Relaxed structures from a DFT study of an ordered monolayer of the phosphonic acid C12H27O3P (R-PO(OH)2 → RPO3* + H2, R = dodecyl) on bare TiN(100)

They can include metastable forms, forms that only their symmetry keeps from distorting, and reference structures, such as a clean host or a free molecule. Many lattices were held, and may come from another functional. Learned potentials proposed many of the starting structures, and made any amorphous part.

A slab (12 C, 25 H, 12 N, 3 O, 1 P and 12 Ti atoms), relaxed in rev-vdW-DF2 with the first 12 atoms held:
65
Lattice="-3.3138 5.7992 0 -4.1423 -0.8285 0 0 0 42" pbc="T T F"
Ti -2.071 -0.414 1
N 0 0 1
Ti -4.557 1.243 1
N -2.485 1.657 1
N -4.971 3.314 1
Ti -2.9 3.728 1
N -2.071 -0.414 3.112
Ti 0 0 3.112
N -4.557 1.243 3.112
Ti -2.485 1.657 3.112
Ti -4.971 3.314 3.112
N -2.9 3.728 3.112
N 0 0 5.25
Ti -4.565 1.274 5.225
Ti -2.893 3.698 5.224
Ti -5.384 5.383 5.235
N -2.485 1.649 5.271
N -4.972 3.321 5.269
Ti -3.313 5.796 7.237
N -2.071 -0.413 7.348
N -4.569 1.223 7.292
N -2.887 3.746 7.293
Ti -2.48 1.651 7.543
Ti -4.975 3.324 7.546
O -2.684 1.791 9.374
O -4.767 3.186 9.364
P -3.642 2.641 10.371
H -4.856 0.639 10.751
O -2.957 3.75 11.075
C -4.357 1.366 11.414
H -2.547 0.192 11.636
H -5.147 1.853 12.011
C -3.313 0.654 12.285
H -3.708 5.521 12.492
H -2.791 1.389 12.925
C -3.947 -0.442 13.143
H -5.507 4.111 13.14
H -0.508 0.842 13.867
H -3.269 3.544 13.944
C -6.225 4.51 13.88
H -5.637 5.146 14.57
H -5.072 2.105 14.666
C -2.701 4.174 14.653
H -2.827 1.491 15.447
C -5.815 2.489 15.391
H -3.442 4.56 15.38
H -5.241 3.125 16.092
C -2.287 2.147 16.156
H -4.632 0.117 16.25
C -1.27 1.317 16.94
H -3.059 2.53 16.851
H -5.711 5.272 16.958
C -1.889 0.134 17.685
H -4.887 1.141 17.663
H -3.389 4.763 17.819
H -2.683 0.502 18.362
H -5.318 3.277 18.458
C -4.193 5.116 18.491
H -0.386 -0.026 19.233
C -4.817 3.918 19.206
H -3.016 2.688 19.352
H -5.617 4.274 19.879
C -3.818 3.077 20.001
H -4.313 2.213 20.476
H -3.339 3.671 20.797

A slab (12 C, 25 H, 12 N, 3 O, 1 P and 12 Ti atoms), relaxed in rev-vdW-DF2 with the first 12 atoms held:
65
Lattice="-3.3138 5.7992 0 -4.1423 -0.8285 0 0 0 42" pbc="T T F"
Ti -2.071 -0.414 1
N 0 0 1
Ti -4.557 1.243 1
N -2.485 1.657 1
N -4.971 3.314 1
Ti -2.9 3.728 1
N -2.071 -0.414 3.112
Ti 0 0 3.112
N -4.557 1.243 3.112
Ti -2.485 1.657 3.112
Ti -4.971 3.314 3.112
N -2.9 3.728 3.112
Ti -2.076 -0.387 5.239
Ti -4.552 1.22 5.237
N -4.974 3.314 5.232
Ti -2.903 3.723 5.2
N 0 0 5.289
N -2.485 1.656 5.29
N -2.903 3.72 7.181
N -2.075 -0.381 7.337
N -4.55 1.217 7.35
Ti -4.989 3.307 7.316
Ti -2.485 1.691 7.532
Ti -7.444 4.953 7.504
O -4.878 3.349 9.274
O -2.611 2.379 9.423
O -3.142 5.107 9.355
P -3.468 3.635 9.824
H -5.339 4.984 11.503
H -0.531 0.103 11.591
C -3.546 3.765 11.621
H -4.005 2.833 11.999
H -2.516 3.809 12.019
C -4.354 5.015 12.007
H -1.472 1.542 13.269
H -2.998 0.66 13.365
C -4.547 5.212 13.509
C -1.981 0.714 13.803
H -5.094 4.353 13.948
H -3.56 5.233 14.012
H -2.263 3.19 14.94
H -3.808 2.361 15.164
C -2.074 1.066 15.286
C -2.766 2.404 15.539
H -1.053 1.097 15.716
H -2.607 0.262 15.831
H -2.928 4.944 16.636
H -4.479 4.146 16.914
C -2.766 2.821 17.008
C -3.426 4.175 17.259
H -1.722 2.85 17.377
H -3.277 2.046 17.613
H -4.371 0.106 18.363
H -1.776 0.135 18.653
C -3.38 4.607 18.724
C -0.721 0.162 18.987
H -6.468 3.81 19.062
H -3.872 3.837 19.35
H -4.962 1.906 20.108
H -2.375 1.94 20.421
C -0.662 0.587 20.454
C -1.31 1.948 20.706
H -3.748 -0.22 20.783
H -1.157 -0.184 21.074
H -5.388 1.416 21.765

A slab (24 C, 50 H, 28 N, 6 O, 2 P and 28 Ti atoms), relaxed in rev-vdW-DF2 with the first 28 atoms held:
138
Lattice="-5.7992 7.4561 0 -5.7992 -3.3138 0 0 0 42" pbc="T T F"
Ti -6.214 -1.243 1
N -4.142 -0.829 1
Ti -2.071 -0.414 1
N 0 0 1
N -6.628 0.828 1
Ti -4.557 1.243 1
N -2.485 1.657 1
N -9.113 2.485 1
Ti -7.042 2.9 1
N -4.971 3.314 1
Ti -2.9 3.728 1
Ti -9.527 4.556 1
N -7.456 4.971 1
Ti -5.385 5.385 1
N -6.214 -1.243 3.112
Ti -4.142 -0.829 3.112
N -2.071 -0.414 3.112
Ti 0 0 3.112
Ti -6.628 0.828 3.112
N -4.557 1.243 3.112
Ti -2.485 1.657 3.112
Ti -9.113 2.485 3.112
N -7.042 2.9 3.112
Ti -4.971 3.314 3.112
N -2.9 3.728 3.112
N -9.527 4.557 3.112
Ti -7.456 4.971 3.112
N -5.385 5.385 3.112
Ti -6.182 -1.238 5.212
Ti -2.073 -0.448 5.228
Ti -8.714 0.442 5.215
Ti -4.588 1.245 5.185
N -2.483 1.658 5.233
Ti -7.043 2.914 5.248
Ti -5.389 5.386 5.216
N -5.794 -3.304 5.259
N -4.131 -0.83 5.277
N -6.647 0.831 5.256
N -9.114 2.491 5.29
N -4.974 3.312 5.278
Ti -9.511 4.551 5.251
N -7.454 4.965 5.29
N -4.569 1.243 7.16
Ti -2.475 1.657 7.206
N -5.39 5.376 7.174
N -6.214 -1.238 7.33
N -2.057 -0.404 7.327
N -2.908 3.711 7.336
Ti -5.822 -3.219 7.387
Ti -6.695 0.807 7.392
N -7.061 2.894 7.356
N -9.492 4.587 7.362
Ti -4.105 -0.777 7.465
Ti -9.172 2.46 7.483
Ti -4.923 3.217 7.51
Ti -7.385 4.958 7.501
O -4.108 -0.071 9.348
O -9.851 2.216 9.347
O -6.489 0.805 9.397
O -4.639 2.532 9.382
O -6.668 5.01 9.426
O -5.781 7.381 9.36
P -5.038 1.089 9.855
P -5.484 5.939 9.855
H -2.661 1.152 11.17
H -9.147 3.46 11.242
C -4.784 1.091 11.64
C -5.306 5.928 11.644
H -3.301 2.67 11.799
C -3.347 1.573 11.929
H -5.154 4.869 11.919
H -4.937 0.054 11.987
H -5.543 1.73 12.124
C -9.887 3.465 12.06
H -6.25 6.258 12.112
H -10.195 4.519 12.186
H -7.223 3.481 12.627
H -6.573 -1.852 12.663
H -9.035 1.856 13.213
C -2.815 1.178 13.307
C -9.191 2.949 13.318
H -2.804 0.073 13.387
C -1.402 1.721 13.538
C -7.833 3.612 13.543
H -7.238 -0.485 13.564
H -7.964 4.706 13.661
H -3.493 1.536 14.105
H -5.081 3.504 14.052
H -4.507 -1.693 14.165
H -9.835 3.083 14.209
H -6.973 1.954 14.629
C -7.081 3.051 14.748
C -6.53 -2.111 14.81
H -0.644 0.099 14.752
C -5.146 -1.507 15.05
C -5.7 3.67 14.955
H -5.236 -0.404 15.127
H -5.799 4.77 15.053
H -2.96 3.557 15.51
H -1.379 1.408 15.685
H -7.689 3.196 15.662
H -8.227 5.845 15.651
H -4.874 2.014 16.076
C -4.972 3.114 16.178
H -10.147 4.31 16.215
C -4.447 -2.046 16.298
C -3.59 3.725 16.405
C -3.067 -1.433 16.537
H -9.486 1.511 16.5
H -3.163 -0.332 16.618
H -6.664 0.305 16.995
H -5.596 3.276 17.078
H -6.151 5.911 17.123
H -5.087 -1.869 17.183
H -2.782 2.068 17.537
C -2.882 3.168 17.639
H -8.077 4.379 17.698
C -8.167 5.48 17.782
C -7.303 0.465 17.885
H -7.402 1.564 17.99
C -6.782 6.081 18.017
H -1.072 -0.275 18.117
H -4.566 0.366 18.492
H -3.518 3.33 18.531
H -9.838 2.635 18.585
H -8.802 5.664 18.67
H -6.506 -1.195 19.015
C -6.603 -0.098 19.122
H -5.991 4.418 19.147
C -6.072 5.517 19.248
C -5.227 0.522 19.361
H -5.307 1.611 19.519
C -10.483 2.805 19.463
H -10.543 3.896 19.616
H -7.246 0.065 20.007
H -6.699 5.694 20.142
H -4.73 0.089 20.244
H -9.977 2.369 20.339

A slab (24 C, 50 H, 28 N, 6 O, 2 P and 28 Ti atoms), relaxed in rev-vdW-DF2 with the first 28 atoms held:
138
Lattice="-5.7992 7.4561 0 -5.7992 -3.3138 0 0 0 42" pbc="T T F"
Ti -6.214 -1.243 1
N -4.142 -0.829 1
Ti -2.071 -0.414 1
N 0 0 1
N -6.628 0.828 1
Ti -4.557 1.243 1
N -2.485 1.657 1
N -9.113 2.485 1
Ti -7.042 2.9 1
N -4.971 3.314 1
Ti -2.9 3.728 1
Ti -9.527 4.556 1
N -7.456 4.971 1
Ti -5.385 5.385 1
N -6.214 -1.243 3.112
Ti -4.142 -0.829 3.112
N -2.071 -0.414 3.112
Ti 0 0 3.112
Ti -6.628 0.828 3.112
N -4.557 1.243 3.112
Ti -2.485 1.657 3.112
Ti -9.113 2.485 3.112
N -7.042 2.9 3.112
Ti -4.971 3.314 3.112
N -2.9 3.728 3.112
N -9.527 4.557 3.112
Ti -7.456 4.971 3.112
N -5.385 5.385 3.112
Ti -2.069 -0.381 5.228
Ti -4.553 1.243 5.217
Ti -7.026 2.872 5.216
Ti -2.898 3.714 5.247
Ti -9.559 4.553 5.211
N -7.458 4.971 5.233
Ti -5.353 5.382 5.185
Ti -6.23 -1.237 5.251
N -4.147 -0.838 5.258
N -0.01 0.001 5.277
N -6.627 0.823 5.291
N -2.487 1.663 5.29
N -9.094 2.483 5.256
N -4.967 3.315 5.278
N -4.551 1.253 7.175
Ti -7.465 4.972 7.206
N -5.372 5.385 7.16
N -2.084 -0.424 7.327
N -7.032 2.917 7.337
N -9.526 4.553 7.33
N -6.247 -1.273 7.362
Ti -4.119 -0.923 7.386
N -8.679 0.421 7.356
Ti -9.046 2.509 7.39
Ti -6.569 0.855 7.485
Ti -2.556 1.67 7.5
Ti -5.016 3.41 7.511
Ti -5.835 7.406 7.465
O -5.888 1.097 9.349
O -5.83 6.701 9.349
O -4.16 -0.754 9.36
O -3.271 1.615 9.424
O -9.247 2.511 9.392
O -5.297 4.098 9.383
P -4.455 0.688 9.855
P -4.899 5.542 9.855
H -7.268 5.484 11.179
H -6.584 -0.15 11.254
C -4.626 0.702 11.644
C -5.143 5.543 11.639
H -6.629 3.969 11.813
H -4.78 1.762 11.914
C -6.58 5.067 11.938
H -10.785 3.267 11.983
C -5.84 -0.15 12.069
H -3.68 0.377 12.109
H -4.383 4.904 12.122
H -5.529 -1.202 12.199
H -2.698 3.124 12.657
H -9.15 5.165 12.686
H -6.699 1.461 13.214
C -6.531 0.371 13.328
C -7.107 5.47 13.315
H -7.128 6.576 13.385
C -7.88 -0.305 13.569
H -8.467 3.809 13.589
C -8.513 4.917 13.558
H -1.938 1.918 13.7
H -4.832 3.116 14.086
H -6.421 5.125 14.113
H -5.403 -2.452 14.204
H -5.879 0.252 14.215
H -8.742 1.36 14.645
H -3.471 -0.916 14.772
C -2.831 3.578 14.772
C -9.177 5.437 14.833
C -4.209 2.956 14.989
C -4.757 -2.63 15.085
H -4.107 1.858 15.092
H -10.46 3.725 15.169
H -6.947 3.062 15.558
H -8.019 0.129 15.686
H -1.67 0.775 15.701
H -8.522 5.237 15.704
H -5.039 4.616 16.101
H -5.555 -0.986 16.245
C -4.933 3.518 16.211
C -5.45 -2.085 16.335
C -6.31 2.9 16.449
H -6.207 1.801 16.548
C -1.026 0.611 16.587
H -0.923 -0.489 16.681
H -9.029 2.995 17.053
H -4.303 3.367 17.109
H -4.803 -2.254 17.217
H -3.742 0.717 17.182
H -7.117 4.557 17.581
H -1.822 2.264 17.733
C -7.012 3.459 17.686
C -1.725 1.164 17.828
C -8.386 2.844 17.943
C -3.105 0.557 18.073
H -8.283 1.747 18.057
H -3.008 -0.542 18.181
H -6.37 3.302 18.575
H -5.322 6.259 18.552
H -5.847 0.664 18.671
H -1.086 0.994 18.717
H -9.184 4.514 19.058
H -3.906 2.222 19.193
C -9.085 3.417 19.176
C -3.81 1.125 19.306
C -10.46 2.798 19.422
C -5.188 0.508 19.542
H -4.58 5.025 19.592
H -5.112 -0.58 19.703
H -8.441 3.265 20.062
H -3.171 0.966 20.195
H -5.158 6.554 20.3
H -5.687 0.944 20.422

A slab (24 C, 50 H, 28 N, 6 O, 2 P and 28 Ti atoms), relaxed in rev-vdW-DF2 with the first 28 atoms held:
138
Lattice="-5.7992 7.4561 0 -5.7992 -3.3138 0 0 0 42" pbc="T T F"
Ti -6.214 -1.243 1
N -4.142 -0.829 1
Ti -2.071 -0.414 1
N 0 0 1
N -6.628 0.828 1
Ti -4.557 1.243 1
N -2.485 1.657 1
N -9.113 2.485 1
Ti -7.042 2.9 1
N -4.971 3.314 1
Ti -2.9 3.728 1
Ti -9.527 4.556 1
N -7.456 4.971 1
Ti -5.385 5.385 1
N -6.214 -1.243 3.112
Ti -4.142 -0.829 3.112
N -2.071 -0.414 3.112
Ti 0 0 3.112
Ti -6.628 0.828 3.112
N -4.557 1.243 3.112
Ti -2.485 1.657 3.112
Ti -9.113 2.485 3.112
N -7.042 2.9 3.112
Ti -4.971 3.314 3.112
N -2.9 3.728 3.112
N -9.527 4.557 3.112
Ti -7.456 4.971 3.112
N -5.385 5.385 3.112
Ti -6.185 -1.24 5.184
N -4.127 -0.825 5.246
Ti -2.059 -0.428 5.208
Ti -8.705 0.442 5.239
Ti -4.59 1.253 5.222
N -2.492 1.663 5.236
Ti -7.05 2.907 5.22
Ti -9.531 4.535 5.239
N -6.637 0.825 5.277
N -9.117 2.485 5.29
N -4.973 3.316 5.289
N -11.592 4.14 5.28
N -7.452 4.977 5.261
Ti -5.37 5.384 5.252
N -6.203 -1.238 7.16
Ti -2.51 1.656 7.214
N -7.055 2.887 7.175
N -2.065 -0.393 7.331
N -4.563 1.239 7.332
N -9.524 4.552 7.325
Ti -4.092 -0.805 7.375
N -2.932 3.707 7.365
Ti -7.466 5.051 7.392
N -5.354 5.412 7.362
Ti -5.797 -3.262 7.477
Ti -6.62 0.733 7.486
Ti -9.063 2.467 7.514
Ti -5.021 3.268 7.478
O -4.257 -0.842 9.35
O -6.072 -2.617 9.375
O -6.655 -0.029 9.382
O -8.349 2.533 9.425
O -5.714 2.978 9.353
O -7.393 4.87 9.352
P -5.689 -1.171 9.846
P -7.136 3.426 9.857
H -4.869 3.783 11.424
C -5.76 -1.174 11.641
H -2.931 -0.692 11.729
H -4.891 0.834 11.681
C -6.983 3.42 11.653
H -6.833 -1.076 11.879
H -5.785 5.219 11.872
H -5.441 -2.172 11.984
H -6.971 2.36 11.965
H -7.887 3.884 12.084
C -5.688 4.136 12.074
C -4.927 -0.07 12.317
C -3.509 -0.532 12.658
H -3.176 3.948 13.04
H -2.634 1.409 13.073
H -3.572 -1.518 13.163
H -0.804 -0.349 13.184
H -5.434 0.229 13.253
C -5.274 3.902 13.527
C -2.777 0.438 13.585
H -9.616 2.192 13.565
H -5.307 2.818 13.748
C -3.857 4.42 13.778
C -1.433 -0.107 14.062
H -5.987 4.383 14.224
H -6.327 -1.499 14.493
H -3.414 0.655 14.466
H -10.309 4.209 14.513
H -7.044 0.81 14.608
H -7.401 6.386 14.583
C -0.672 0.837 14.991
H -7.617 2.395 15.132
C -3.323 4.156 15.184
C -7.681 1.314 15.361
H -3.385 3.073 15.403
C -10.914 4.421 15.418
H -4.157 -1.14 15.84
H -8.18 4.537 15.843
H -1.287 1.045 15.89
H -3.97 4.657 15.931
H -5.262 6.756 15.914
H -5.033 1.026 16.164
C -4.321 -2.113 16.342
H -5.616 2.611 16.681
C -7.112 1.052 16.753
C -8.772 4.752 16.755
C -5.672 1.532 16.915
H -7.168 -0.03 16.975
H -6.036 4.841 17.123
H -4.921 -1.89 17.247
H -2.002 -0.821 17.199
H -8.937 3.772 17.245
H -7.751 1.551 17.51
H -3.026 1.372 17.711
C -7.956 5.651 17.683
C -6.599 5.05 18.052
C -5.102 1.281 18.31
H -3.665 2.9 18.329
H -5.122 0.195 18.523
C -3.68 1.805 18.494
H -6.756 4.068 18.536
H -5.563 6.92 18.489
H -8.535 5.851 18.605
C -5.763 5.946 18.965
H -5.764 1.75 19.065
H -4.791 5.484 19.204
H -6.794 -1.728 19.283
H -7.433 -0.205 19.938
C -3.092 1.488 19.87
H -6.285 6.144 19.916
H -3.109 0.393 20.025
C -1.668 2.012 20.045
H -3.747 1.917 20.651
H -7.055 -1.557 21.034
